Relaxed surfaces of CsBe6Si9P15 (Cm)

Miller indices refer to the conventional cell with roughly a = 86.2 Å, b = 3.6 Å, c = 7.3 Å, beta = 92.4°. A slab's termination, or an adsorbate's site, needn't be the most stable one. Unless it was free, the lattice is the bulk crystal's, which may come from another functional.

A (511) slab (48 Be, 8 Cs, 120 P and 72 Si atoms), relaxed in r2SCAN+rVV10 with the first 93 atoms held:
248
Lattice="8.1212 0 0 2.341 43.9525 0 0 0 28.8712" pbc="T T F"
Si 0.94 13.138 12.136
P 7.441 17.118 12.139
Si 5.853 1.295 12.173
P 9.827 41.423 12.208
P 8.239 25.797 12.282
Si 6.607 29.634 12.25
P 6.647 10.242 12.369
P 4.925 14.495 12.377
P 7.4 38.594 12.448
Be 5.766 42.593 12.449
Be 4.178 26.985 12.527
Si 2.586 11.606 12.65
P 5.895 22.965 12.564
P 4.218 7.773 12.682
Si 3.339 39.935 12.724
P 3.383 20.331 12.802
Si 1.765 24.32 12.808
P 4.972 36.111 12.76
P 1.792 4.942 12.923
Be 8.283 8.941 12.925
P 2.545 33.281 13
Be 9.033 37.28 13
P 7.486 2.459 13.234
Si 5.853 6.286 13.199
P 8.239 30.799 13.311
Si 6.605 34.622 13.275
Si 6.647 15.495 13.45
Be 3.426 3.629 13.475
P 7.4 43.583 13.474
P 5.814 27.968 13.552
Be 4.178 31.966 13.551
Si 4.232 12.812 13.726
Si 0.998 0.972 13.75
Cs 2.587 16.962 13.752
Si 1.749 29.31 13.826
P 4.972 41.099 13.786
P 1.792 9.934 13.95
P 3.384 25.499 13.865
P 8.368 14.153 14.04
P 2.545 38.27 14.026
Be 9.033 42.268 14.026
P 8.995 22.658 14.061
Be 7.445 26.647 14.101
Si 5.853 11.26 14.222
P 7.488 7.448 14.262
Cs 6.649 19.838 14.344
P 8.239 35.785 14.337
Si 6.606 39.611 14.302
Si 5.003 23.998 14.371
P 5.059 4.62 14.501
Be 3.423 8.617 14.5
Si 2.59 21.303 14.646
P 5.811 32.957 14.577
Be 4.178 36.956 14.578
P 2.632 2.135 14.812
Si 0.998 5.958 14.776
P 3.384 30.471 14.888
Si 9.872 34.298 14.853
Be 6.691 3.304 15.052
P 9.076 27.644 15.127
Be 7.445 31.644 15.129
P 2.545 43.259 15.052
Si 4.265 0.646 15.328
Si 7.473 12.489 15.291
P 5.853 16.469 15.294
P 6.651 25.148 15.437
Si 5.019 28.985 15.405
P 8.239 40.774 15.363
P 5.059 9.593 15.524
P 3.337 13.846 15.532
P 5.812 37.945 15.603
Be 4.178 41.944 15.604
P 4.307 22.316 15.719
Be 2.59 26.336 15.682
P 2.629 7.124 15.837
Si 0.998 10.957 15.805
P 3.384 35.462 15.915
Si 9.872 39.286 15.879
P 1.795 19.682 15.957
Si 8.298 23.671 15.963
P 8.325 4.293 16.078
Be 6.694 8.292 16.08
P 9.079 32.632 16.155
Be 7.445 36.631 16.155
P 5.898 1.81 16.389
Si 4.265 5.637 16.354
Si 5.017 33.973 16.43
P 6.651 30.15 16.466
Be 1.838 2.98 16.63
Si 5.059 14.846 16.605
P 5.812 42.934 16.629
P 4.226 27.319 16.707
Be 2.59 31.317 16.706
P 7.869 5.568 8.209
P 8.63 33.843 8.291
P 6.291 3.963 8.398
P 7.045 32.245 8.487
P 3.015 0.181 8.743
P 3.746 28.446 8.794
Be 6.291 10.643 8.904
Si 2.002 12.846 9.049
P 6.65 14.81 9.009
P 9.031 17.522 9.025
P 2.261 26.744 9.005
Si 4.315 36.206 8.951
Be 7.716 38.138 9.027
P 3.781 42.519 8.971
Be 1.526 4.91 9.128
Si 3.666 8.042 9.078
Si 5.164 23.297 9.132
P 9.22 39.428 9.127
P 8.449 11.097 9.197
P 7.26 23.863 9.183
Be 2.266 33.152 9.217
Si 4.359 11.98 9.345
Si 7.342 2.384 9.428
P 5.844 8.545 9.377
P 4.698 21.218 9.53
Si 8.094 30.659 9.517
P 6.49 36.626 9.55
Be 7.138 43.45 9.603
P 3.397 5.807 9.686
Cs 4.434 17.574 9.733
Be 5.544 27.821 9.681
Si 3.547 25.012 9.79
P 4.117 34.062 9.766
Be 1.78 9.577 9.871
Be 2.522 37.928 9.875
Si 7.36 6.888 9.984
Si 4.852 40.94 10.01
P 1.176 3.077 10.081
Si 8.138 35.11 10.093
P 6.662 0.379 10.22
Be 5.038 4.385 10.236
Si 8.024 16.073 10.23
P 1.925 31.343 10.175
P 7.428 28.665 10.31
Be 5.79 32.67 10.317
Cs 8.348 20.632 10.441
Si 5.713 13.518 10.489
Si 2.656 1.448 10.585
P 1.842 14.472 10.588
Si 3.421 29.705 10.644
P 6.806 41.675 10.637
Be 9.172 27.226 10.832
P 4.175 38.975 10.837
Be 2.557 42.943 10.818
P 3.415 10.563 10.854
P 2.382 23.42 10.901
P 5.126 26.154 10.853
Si 7.378 11.912 11.048
P 0.907 8.046 11.057
P 9.795 36.375 11.116
Si 8.372 40.114 11.086
Si 6.679 24.608 11.19
P 6.604 5.3 11.374
Be 5.035 9.236 11.365
Be 5.8 37.608 11.417
P 4.247 2.775 11.545
Si 4.06 22.025 11.523
P 7.358 33.567 11.487
Si 2.568 6.605 11.641
P 4.981 31.082 11.626
Si 3.334 34.931 11.701
Be 8.272 3.974 11.903
P 2.506 28.244 12.038
Be 9.047 32.278 11.983
P 4.109 43.892 11.952
Si 7.538 0.305 16.894
Si 2.747 12.162 16.876
Si 8.287 28.652 16.944
P 8.352 9.246 17.02
P 3.371 40.441 16.98
Cs 0.889 16.339 17.138
P 7.371 22.029 17.108
P 1.758 24.875 17.072
P 9.105 37.631 17.115
Be 7.427 41.597 17.221
P 6.779 13.382 17.267
Be 5.844 25.983 17.271
P 5.858 6.799 17.432
Si 4.415 10.615 17.388
P 6.588 35.163 17.412
Si 3.411 23.349 17.483
Si 5.037 38.907 17.479
Be 1.853 7.996 17.602
P 3.394 4.074 17.723
Si 9.075 20.733 17.727
P 4.229 32.312 17.746
Cs 4.796 19.057 17.797
Be 2.579 36.35 17.752
Si 7.45 5.26 17.862
P 1.025 1.485 17.976
Si 8.227 33.745 17.965
P 1.738 29.851 18.067
P 9.012 42.652 18.244
Be 5.097 2.785 18.324
P 7.409 27.051 18.3
Be 5.859 30.985 18.302
Si 6.176 11.5 18.586
P 4.294 15.548 18.603
P 5.078 24.396 18.62
Si 3.37 28.287 18.632
P 6.695 40.006 18.575
Si 4.98 43.87 18.575
P 3.253 9.295 18.736
P 1.728 12.845 18.828
P 0.846 6.601 18.878
P 2.599 21.772 18.92
P 4.251 37.227 18.853
Be 2.596 41.354 18.892
Be 9.112 25.822 18.974
Si 7.854 9.802 19.142
Si 6.792 22.858 19.085
P 9.501 35.197 19.149
Si 8.359 38.453 19.061
Si 3.787 13.526 19.214
Be 7.63 2.17 19.344
P 8.022 19.522 19.326
P 6.59 3.988 19.423
Si 2.823 5.557 19.406
P 7.275 32.265 19.365
Be 6.002 35.743 19.359
Si 6.089 0.522 19.472
Be 8.343 30.435 19.498
Si 4.044 33.724 19.539
Be 5.789 6.499 19.64
Si 6.809 28.826 19.567
P 4.086 1.266 19.685
Si 1.804 10.773 19.777
Be 3.492 25.169 19.821
P 4.815 29.603 19.771
Be 5.197 40.677 19.927
Si 1.925 23.588 20.011
P 4.129 42.413 19.986
P 2.498 26.902 20.114
P 7.952 36.472 20.132
Si 3.644 39.05 20.076
P 9.745 39.784 20.244
P 7.642 7.735 20.26
P 6.669 20.902 20.259
P 8.033 24.286 20.337
P 4.973 12.105 20.431
Cs 7.287 14.834 20.589
P 5.946 33.638 20.601
P 3.985 6.6 20.77
Si 3.774 10.018 20.951
Cs 5.103 23.251 22.26

A (110) slab (36 Be, 6 Cs, 90 P and 54 Si atoms), relaxed in r2SCAN+rVV10 with the first 67 atoms held:
186
Lattice="7.284 0 0 -1.8165 43.0885 0 0 0 26.9598" pbc="T T F"
P 4.554 19.712 11.586
Cs 0.913 19.884 11.593
Si 0.916 24.312 11.778
P -0.998 25.52 11.829
P 2.83 25.519 11.829
Be 0.916 29.446 11.992
Be 4.558 29.432 11.992
P -0.908 30.614 12.041
P 2.739 30.614 12.041
Be 0.916 34.526 12.204
Be 4.558 34.529 12.204
P -0.905 35.703 12.253
P 2.736 35.703 12.253
Be 0.916 39.616 12.416
Be 4.558 39.616 12.416
P -0.905 40.791 12.466
P 2.737 40.791 12.466
Be 2.732 1.616 12.629
Be 6.375 1.616 12.629
P 0.911 2.792 12.678
P 4.553 2.791 12.678
Be 2.733 6.705 12.841
Be 6.374 6.705 12.841
P 0.911 7.878 12.89
P 4.553 7.881 12.89
Be 2.73 11.793 13.053
Be 6.377 11.793 13.053
P 0.912 12.97 13.102
P 4.553 12.954 13.102
P 2.634 17.118 13.275
P 6.473 17.117 13.275
Si 4.553 18.313 13.325
Cs 4.556 22.743 13.51
P 0.915 22.914 13.517
Si -0.889 26.819 13.68
Si 2.721 26.819 13.68
P 0.916 28.186 13.737
P 4.558 28.159 13.736
Si -0.907 31.907 13.892
Si 2.739 31.907 13.892
P 0.916 33.258 13.948
P 4.558 33.262 13.949
Si -0.905 36.996 14.104
Si 2.736 36.996 14.104
P 0.916 38.348 14.161
P 4.558 38.348 14.161
Si -0.905 42.084 14.317
Si 2.737 42.084 14.317
P 2.732 0.348 14.373
P 6.374 0.348 14.373
Si 0.911 4.085 14.529
Si 4.553 4.084 14.529
P 2.733 5.437 14.585
P 6.374 5.437 14.585
Si 0.911 9.171 14.741
Si 4.553 9.175 14.741
P 2.73 10.525 14.798
P 6.377 10.526 14.798
Si 4.553 14.248 14.953
Si 0.911 14.27 14.954
Si 2.746 15.667 15.012
Si 6.36 15.666 15.012
P 4.554 19.562 15.174
Cs 0.913 19.734 15.182
Si 0.916 24.162 15.366
P -0.998 25.37 15.417
P 2.83 25.37 15.417
P -0.885 25.843 8.131
P 2.715 25.844 8.13
P -0.908 30.848 8.373
P 2.739 30.848 8.373
P -0.905 35.902 8.605
P 2.736 35.901 8.606
Si 0.915 24.814 8.807
Be 0.915 29.919 8.776
Be 4.557 29.908 8.775
P -0.905 40.993 8.816
P 2.737 40.994 8.815
P 0.911 2.995 9.029
P 4.553 2.993 9.031
Be 0.915 34.968 8.999
Be 4.558 34.968 8.998
P 0.915 8.098 9.238
P 4.557 8.091 9.248
Be 0.916 40.06 9.211
Be 4.557 40.06 9.211
Cs 4.557 22.877 9.3
Be 2.731 2.06 9.424
Be 6.374 2.06 9.424
P 4.552 13.229 9.411
P 0.908 13.255 9.416
P 2.721 17.037 9.533
P 6.359 17.036 9.514
Be 2.733 7.157 9.641
Be 6.381 7.157 9.641
Be 2.73 12.275 9.871
Be 6.372 12.271 9.869
P 0.915 22.995 9.971
Si -0.883 26.952 10.058
Si 2.714 26.952 10.058
P 4.557 28.28 10.13
P 0.916 28.324 10.165
Si -0.907 32.016 10.22
Si 2.738 32.016 10.22
Si 4.544 17.951 10.289
P 0.916 33.362 10.376
P 4.558 33.364 10.377
Si -0.905 37.1 10.437
Si 2.737 37.1 10.437
P 0.916 38.45 10.583
P 4.558 38.45 10.583
Si -0.905 42.188 10.648
Si 2.737 42.189 10.648
P 2.732 0.45 10.796
P 6.374 0.45 10.796
Si 0.911 4.191 10.862
Si 4.553 4.191 10.862
P 2.732 5.541 11.006
P 6.374 5.541 11.006
Si 0.916 9.283 11.075
Si 4.558 9.289 11.076
P 2.734 10.642 11.214
P 6.383 10.642 11.214
Si 4.555 14.311 11.292
Si 0.904 14.353 11.289
Si 2.75 15.849 11.388
Si 6.346 15.866 11.382
Be 0.915 29.265 15.634
Be 4.558 29.263 15.624
P -0.906 30.457 15.65
P 2.738 30.457 15.65
Be 0.916 34.351 15.841
Be 4.558 34.352 15.842
P -0.905 35.546 15.863
P 2.737 35.546 15.863
Be 0.916 39.441 16.053
Be 4.558 39.441 16.053
P -0.905 40.635 16.075
P 2.737 40.635 16.075
Be 2.732 1.441 16.266
Be 6.374 1.441 16.266
P 0.911 2.635 16.288
P 4.553 2.635 16.289
Be 2.725 6.543 16.478
Be 6.367 6.544 16.478
P 0.903 7.743 16.512
P 4.544 7.741 16.51
Be 2.599 11.731 16.72
Be 6.261 11.745 16.724
P -0.321 16.914 16.705
P 4.38 12.971 16.797
Si 2.712 27.031 16.847
P 0.721 13.06 16.86
Si 4.962 18.123 16.869
Si -0.882 27.033 16.851
P 3.189 16.662 16.972
P 0.997 22.874 17.117
Si -0.906 32.126 17.086
Si 2.738 32.126 17.086
Si -0.905 37.21 17.305
Si 2.736 37.21 17.305
Si -0.905 42.299 17.518
Si 2.737 42.299 17.517
Cs 4.675 22.937 17.577
P 4.556 28.043 17.57
P 0.917 28.084 17.601
Si 0.91 4.304 17.725
Si 4.552 4.303 17.726
P 0.916 33.155 17.807
P 4.558 33.155 17.81
Si 4.531 9.432 17.929
Si 0.889 9.456 17.906
P 0.916 38.245 18.02
P 4.558 38.244 18.019
Si 4.113 14.834 18.081
Si 0.624 15.008 18.131
P 2.732 0.245 18.232
P 6.374 0.245 18.232
P 2.731 5.338 18.441
P 6.373 5.338 18.441
P 2.707 10.47 18.642
P 6.346 10.471 18.639
Si 5.928 16.153 18.625
Si 2.44 16.056 19.131
P 5.31 18.308 19.098
Cs 1.575 19.649 19.081

A (31-1) slab (48 Be, 8 Cs, 120 P and 72 Si atoms), relaxed in r2SCAN+rVV10 with the first 92 atoms held:
248
Lattice="8.1212 0 0 -4.0114 43.2391 0 0 0 29.1211" pbc="T T F"
Si 5.672 9.329 12.239
P 4.039 0.458 12.26
P 3.156 17.241 12.263
P 1.611 7.962 12.366
Si -0.829 15.872 12.429
Si 0.821 24.414 12.447
Si -1.608 32.133 12.532
Cs 4.88 22.925 12.585
Be 4.088 39.815 12.623
Si 5.672 4.255 12.713
P 2.457 30.769 12.662
P 0.027 38.626 12.734
P 1.611 2.893 12.841
Be 3.243 11.938 12.802
P -0.814 10.75 12.915
Cs 0.819 20.001 12.858
Si 4.878 18.51 12.997
Si -1.592 27.063 13.015
Be 4.088 34.745 13.097
P 2.538 25.696 13.177
P 0.027 33.553 13.209
Si 1.661 42.424 13.188
Be 3.245 6.867 13.278
P -2.4 41.061 13.315
P 7.305 5.678 13.389
Si 0.817 14.556 13.367
P 4.878 13.17 13.497
Be 4.088 29.667 13.573
P 0.027 28.5 13.682
Si 1.66 37.353 13.662
Be 3.245 1.797 13.752
Si 0.817 9.475 13.843
P -2.4 35.99 13.79
P 7.305 0.608 13.863
P 4.878 8.115 13.97
Si 2.463 16.024 14.045
P -1.522 17.398 13.954
Si 1.662 32.283 14.137
P 0.027 23.246 14.173
Be -0.767 39.965 14.227
Si 0.817 4.406 14.317
P -2.402 30.919 14.263
P 3.294 38.776 14.338
P 4.878 3.043 14.444
Be 6.514 12.088 14.408
P 2.449 10.9 14.517
P 4.085 19.98 14.477
Si 1.646 27.211 14.604
P 5.638 25.839 14.698
Be -0.767 34.893 14.701
P 3.294 33.707 14.812
Si -3.194 42.574 14.791
Be 6.511 7.017 14.881
P 0.867 41.211 14.919
P 2.451 5.829 14.993
Si 4.084 14.685 14.972
P 0.024 13.336 15.099
Be -0.767 29.83 15.175
P 3.294 28.622 15.288
Si -3.194 37.504 15.266
Be 6.511 1.947 15.356
Si 4.084 9.629 15.446
P 0.866 36.14 15.393
P 2.451 0.758 15.467
P 1.568 17.541 15.47
P 0.023 8.262 15.574
Si 5.705 16.172 15.636
Si -0.767 24.714 15.654
Si 4.925 32.433 15.739
Cs 3.292 23.225 15.792
Be 2.5 40.115 15.83
Si 4.084 4.556 15.92
P 0.869 31.069 15.869
P -1.561 38.926 15.941
P 0.023 3.193 16.048
Be 1.654 12.238 16.009
P 5.719 11.05 16.122
Cs -0.769 20.302 16.065
Si 3.29 18.81 16.204
Si 4.941 27.363 16.222
Be 2.5 35.045 16.304
P 0.95 25.996 16.384
P -1.561 33.853 16.416
Si 0.073 42.724 16.395
Be 1.657 7.168 16.485
P 4.133 41.361 16.522
P 5.717 5.979 16.596
Si -0.771 14.856 16.574
P 3.29 13.47 16.704
Be 2.5 29.967 16.78
P -1.561 28.8 16.889
Si 0.072 37.653 16.869
P 0.805 25.514 8.034
P -2.244 32.436 8.458
P 5.005 4.53 8.631
Si 6.616 14.572 8.569
P 3.496 40.051 8.585
P 2.489 12.173 8.743
Si 4.694 27.355 8.691
P -1.405 28.183 8.739
P 4.11 35.635 8.849
Si 0.676 36.661 8.792
P 5.86 0.197 8.893
Be 2.166 34.968 8.857
Si -0.179 42.671 8.928
Be 1.321 7.03 9.016
P 3.237 7.756 9.021
Si 0.607 15.664 8.952
Cs 2.65 18.853 8.991
Cs -1.458 22.976 9.01
Be 3.342 29.044 9.048
Si -0.131 8.727 9.129
P 5.131 16.29 9.065
Be 2.438 1.091 9.232
P 4.44 30.881 9.393
Si 2.102 24.683 9.523
P 3.57 2.951 9.569
Si -0.411 32.058 9.626
P 1.987 38.529 9.63
Be -2.771 39.742 9.644
Si 0.131 26.837 9.683
Si 6.846 4.16 9.798
P 1.038 10.665 9.815
Be 4.339 11.887 9.826
Be -2.519 34.443 9.824
P 4.179 25.477 9.908
P 1.529 33.189 9.857
Si 3.197 41.946 9.889
P 0.67 5.286 10.041
Be 4.72 6.544 9.994
Si 2.032 14.095 10.007
P -0.822 40.769 10.016
P 6.226 12.893 10.156
P 1.777 28.313 10.397
Be -2.406 29.34 10.353
Si 3.413 36.985 10.437
P 0.836 0.256 10.522
Be 4.873 1.436 10.515
Si 6.237 17.621 10.452
P -0.743 35.769 10.451
Si 2.496 9.092 10.614
P 6.473 7.9 10.656
P 0.216 17.032 10.737
Si 3.848 15.514 10.803
P 1.671 23.027 10.884
Si 3.263 32.039 10.93
Be 0.84 39.69 11.025
Si 2.419 4.141 11.104
Be -0.147 11.847 11.186
P 5.609 19.592 11.156
P -0.78 30.528 11.153
P -3.143 38.424 11.21
P 6.49 2.636 11.33
P 4.039 10.542 11.373
P -0.799 25.646 11.425
Si 3.262 26.922 11.427
Be 0.802 34.623 11.466
Be -0.05 6.744 11.643
P 4.895 33.468 11.619
Si -1.597 42.245 11.58
Si 5.596 14.343 11.749
P 4.041 5.576 11.798
P 2.446 40.936 11.753
P 1.514 13.024 11.926
Be 0.9 29.501 11.979
Si -1.525 37.156 12.047
Be 0.053 1.575 12.122
P 4.901 28.331 12.096
P 2.464 35.857 12.174
Be 1.661 2.114 16.95
Si -0.758 9.792 16.995
P 4.064 36.297 17.009
P 5.667 0.924 17.118
P 3.218 8.456 17.219
P 5.039 17.697 17.194
Si 0.941 16.283 17.268
Si 0.109 32.59 17.339
P 4.166 31.236 17.422
Si 7.377 4.721 17.523
P 1.688 39.12 17.529
Be -2.37 40.269 17.452
P 3.306 3.373 17.61
Be 4.918 12.355 17.603
P 2.564 20.404 17.552
P 0.867 11.223 17.672
P -0.971 23.689 17.658
Si -0.04 27.407 17.893
Be -2.492 35.135 17.898
P 4.168 26.229 18.011
Si 3.193 42.768 18.035
Be 4.796 7.294 18.074
P 1.76 33.971 18.096
Si 2.543 14.922 18.178
P -0.73 41.546 18.223
P 0.894 6.113 18.28
P 6.544 13.586 18.284
Be -2.369 30.186 18.421
P 1.566 28.888 18.455
P -0.834 36.331 18.457
Si 3.132 37.699 18.537
P 0.642 1.028 18.64
Be 4.889 2.34 18.624
P 6.432 8.525 18.629
Si 2.338 9.918 18.766
Si 4.179 16.42 18.869
P 5.414 23.206 18.942
Si -2.008 25.292 18.908
Si 3.565 28.161 18.992
Si 3.456 32.655 19.007
Be 1 40.413 19.126
Si 2.579 0.215 19.215
Si 2.597 4.809 19.185
Be 0.105 12.483 19.201
P -0.706 31.492 19.151
P -3.164 39.044 19.193
P 6.54 3.648 19.341
P 0.511 17.292 19.252
P 4.075 11.378 19.48
Be 0.714 35.281 19.469
Be -0.113 7.507 19.62
Si 2.208 19.662 19.56
Be 1.187 30.572 19.623
Si -1.205 38.075 19.718
Be 0.294 2.722 19.812
Si 6.027 10.341 19.815
Cs 1.883 23.957 19.837
P 4.908 34.233 19.781
P -0.623 26.67 19.879
P 2.41 41.895 19.924
P 4.041 6.385 19.962
P 1.62 13.899 19.963
Si 5.641 14.852 19.964
Si -1.103 33.62 19.965
Be 3.879 40.573 19.984
Si 6.151 5.792 20.167
P 2.602 17.519 20.177
Be 3.753 13.406 20.281
P 4.555 29.6 20.268
P 1.935 36.956 20.349
P 3.635 1.69 20.392
P 1.083 9.144 20.529
Cs 6.126 19.857 20.519
P 2.941 31.152 20.622
Si -0.039 15.573 20.688
P 0.6 38.736 20.714
P 2.073 3.269 20.78
P -0.276 10.914 20.851
P 1.502 20.776 21.159

A (311) slab (48 Be, 8 Cs, 120 P and 72 Si atoms), relaxed in r2SCAN+rVV10 with the first 90 atoms held:
248
Lattice="8.1212 0 0 0.7529 43.4183 0 0 0 29.1545" pbc="T T F"
Be 1.749 10.515 12.333
Si 8.235 17.09 12.381
Si 3.339 35.944 12.414
P 2.462 24.277 12.47
P 1.706 42.441 12.452
Be 5.013 0.207 12.607
P 3.38 6.526 12.622
Cs 4.176 18.575 12.576
Si 6.591 25.637 12.682
P 4.972 32.13 12.727
Si 7.441 7.887 12.8
Si 5.82 14.433 12.851
Be 0.912 33.317 12.882
P 7.4 39.637 12.897
Cs 8.237 21.486 12.957
P 0.953 4.072 13.113
P 1.835 15.794 13.067
Si 3.339 40.994 13.075
Si 4.178 22.969 13.152
P 2.543 29.328 13.171
Be 5.014 5.256 13.269
P 3.38 11.579 13.284
Si 6.607 30.686 13.351
P 4.972 37.182 13.388
Si 7.441 12.922 13.459
Be 0.912 38.366 13.543
P 6.647 1.268 13.558
Si 2.586 2.626 13.736
P 8.239 26.861 13.661
P 0.955 9.123 13.775
Be 4.178 28.064 13.819
P 2.545 34.378 13.834
Be 5.011 10.306 13.928
Si 6.605 35.735 14.011
P 4.972 42.232 14.049
P 7.441 18.195 14.15
P 5.895 24.057 14.148
Be 0.159 -0.002 14.204
P 6.647 6.32 14.22
Si 1.765 25.426 14.293
P 8.239 31.925 14.324
Si 2.586 7.674 14.397
Si 0.94 14.225 14.436
Be 4.178 33.106 14.479
P 2.545 39.428 14.494
P 4.925 15.596 14.578
P 3.383 21.448 14.577
P 4.22 3.863 14.71
Si 6.606 40.785 14.672
P 5.814 29.119 14.77
Be 0.158 5.047 14.865
P 6.647 11.354 14.878
Si 1.749 30.477 14.946
P 8.239 36.973 14.985
Si 2.586 12.735 15.059
Be 4.178 38.157 15.14
P 1.792 1.06 15.155
Si 5.853 2.416 15.333
P 3.384 26.679 15.262
P 4.218 8.914 15.37
Be 7.445 27.841 15.414
P 5.811 34.169 15.43
Be 8.283 10.097 15.527
Si 6.647 16.672 15.575
Si 1.751 35.526 15.608
P 8.239 42.023 15.646
P 0.874 23.859 15.664
P 1.792 6.108 15.816
Cs 2.587 18.157 15.769
Be 4.178 43.207 15.801
Si 5.003 25.218 15.876
P 3.384 31.712 15.921
Si 5.853 7.469 15.994
Si 4.232 14.015 16.045
Be 7.445 32.899 16.076
P 5.812 39.219 16.091
Cs 6.649 21.068 16.151
P 7.486 3.654 16.307
P 8.368 15.375 16.261
Si 2.59 22.551 16.346
Si 1.751 40.576 16.269
P 0.955 28.91 16.365
Be 3.426 4.838 16.462
P 1.792 11.161 16.478
Si 5.019 30.268 16.545
P 3.384 36.764 16.582
Si 5.853 12.504 16.653
Be 7.445 37.948 16.737
P 5.059 0.85 16.752
P 6.651 26.443 16.855
P 8.305 15.8 7.946
P 6.927 4.052 8.357
P 8.619 29.624 8.42
P 1.204 11.816 8.536
Si 4.879 14.184 8.585
P 5.592 2.255 8.651
P 6.998 28.067 8.669
P 2.811 37.21 8.654
Cs 5.972 18.319 8.762
P 7.8 10.207 8.908
P 1.459 35.425 8.906
Si 1.374 42.293 8.924
Be 3.627 5.872 9.132
P 4.01 24.98 9.067
Si 4.522 32.061 9.147
P 3.519 42.76 9.051
P 5.105 7.175 9.242
Si 0.606 3.362 9.328
Be 6.826 39.637 9.314
Si 1.496 16.622 9.414
Be 2.246 28.998 9.402
P 6.632 32.654 9.373
Be 6.813 0.591 9.518
Be 2.988 11.239 9.504
Si 7.035 14.826 9.546
Cs 1.859 22.179 9.47
P 0.799 40.164 9.637
Be 2.668 33.744 9.742
Si 4.629 36.582 9.651
Si 5.111 41.184 9.78
P 2.564 4.309 9.871
P 3.591 15.887 9.859
Si 8.018 26.575 9.865
P 4.132 29.899 9.897
Be 6.51 5.674 10.004
Si 0.77 8.708 10.017
P 4.806 12.23 9.952
P 6.57 37.604 10.028
Si 8.089 31.062 10.093
Si 0.59 13.278 10.178
Si 5.353 23.867 10.325
Be 2.426 38.765 10.305
P 0.266 1.57 10.522
Si 4.387 2.932 10.481
P 1.853 27.282 10.526
Be 5.804 28.579 10.543
P 2.717 9.485 10.597
Be 6.523 10.852 10.652
P 0.985 18.358 10.741
Si 8.34 36.139 10.7
P 7.431 24.611 10.799
P 4.254 34.72 10.755
P 8.231 6.756 10.938
P 6.55 42.65 10.852
Be 1.93 0.289 10.969
Si 3.459 25.764 11.058
P 1.667 32.328 11.051
Si 4.301 7.988 11.153
Si 2.335 14.573 11.211
P 5.02 21.951 11.331
Be 5.893 33.486 11.292
P 4.092 39.825 11.286
P 6.518 16.03 11.416
P 5.829 4.312 11.544
Si 8.18 41.223 11.509
P 7.375 29.572 11.614
Be 1.759 5.472 11.657
P 8.166 11.756 11.731
Si 3.308 30.908 11.756
P 1.69 37.428 11.817
P 3.449 1.469 11.941
Si 4.095 13.166 11.859
Be 5.738 38.571 11.935
P 5.012 27.125 12.016
P 5.828 9.347 12.122
Si 7.446 2.834 12.183
Be 0.894 28.295 12.245
P 7.463 34.628 12.191
Si 0.932 2.165 16.938
P 7.509 8.68 16.966
Be 2.516 27.619 17.002
P 0.919 33.995 17.049
Be 3.395 9.842 17.138
Si 4.94 35.29 17.206
P 3.412 41.829 17.232
P 5.072 5.921 17.383
P 4.218 23.726 17.425
Si 7.627 13.721 17.543
Si 8.299 25.03 17.455
P 6.634 31.569 17.504
Be 7.452 42.934 17.488
Si 1.02 7.227 17.573
P 5.941 17.556 17.612
P 0.988 38.963 17.567
P 3.319 15.074 17.697
Be 2.588 32.731 17.707
P 2.553 3.395 17.844
P 4.194 28.613 17.864
Si 5.048 40.361 17.897
Be 6.681 4.645 18.055
P 5.073 10.908 18.104
P 2.306 21.15 18.105
Si 8.267 30.118 18.139
P 6.493 36.573 18.148
Si 1.236 12.422 18.347
Be 2.589 37.77 18.292
P 0.23 0.668 18.486
Si 4.106 1.899 18.532
P 1.673 26.368 18.532
Be 5.822 27.418 18.619
P 2.598 8.441 18.666
Be 6.745 9.622 18.741
P 7.4 23.512 18.847
P 4.156 33.835 18.752
Si 8.071 35.076 18.823
Si 5.049 15.817 18.859
P 6.835 41.39 18.994
P 0.218 5.696 19.083
Be 2.808 42.513 19.166
Si 4.307 6.884 19.271
P 0.553 20.469 19.27
Si 3.277 24.821 19.258
P 1.881 31.218 19.255
Be 5.921 32.474 19.334
P 5.575 3.403 19.424
Be 2.17 4.693 19.434
Si 3.141 13.644 19.414
P 4.006 39.024 19.388
P 6.835 14.484 19.484
Si 3.82 30.078 19.455
Si 8.674 39.883 19.541
Cs 0.948 17.1 19.633
Si 1.245 22.515 19.616
P 7.099 28.908 19.64
P 1.41 36.577 19.674
Si 6.686 1.369 19.808
P 8.179 11.087 19.762
Be 6.071 37.875 19.773
Be 8.225 27.07 19.891
Be 1.023 9.206 19.969
Si 6.273 12.382 20.024
Si 6.821 25.389 20.001
P 3.442 0.466 20.07
Si 4.128 11.581 20.148
Be 6.068 43.038 20.075
Si 7.695 7.572 20.201
Cs 5.121 20.917 20.156
P 4.822 26.172 20.2
P 5.692 8.334 20.317
Be 1.214 32.936 20.326
P 7.404 33.633 20.351
Si 2.663 34.641 20.356
P 2.573 40.639 20.4
P 3.982 4.988 20.523
P 5.654 30.423 20.633
P 3.781 15.406 20.738
P 8.027 38.046 20.772
P 2.621 23.564 20.933
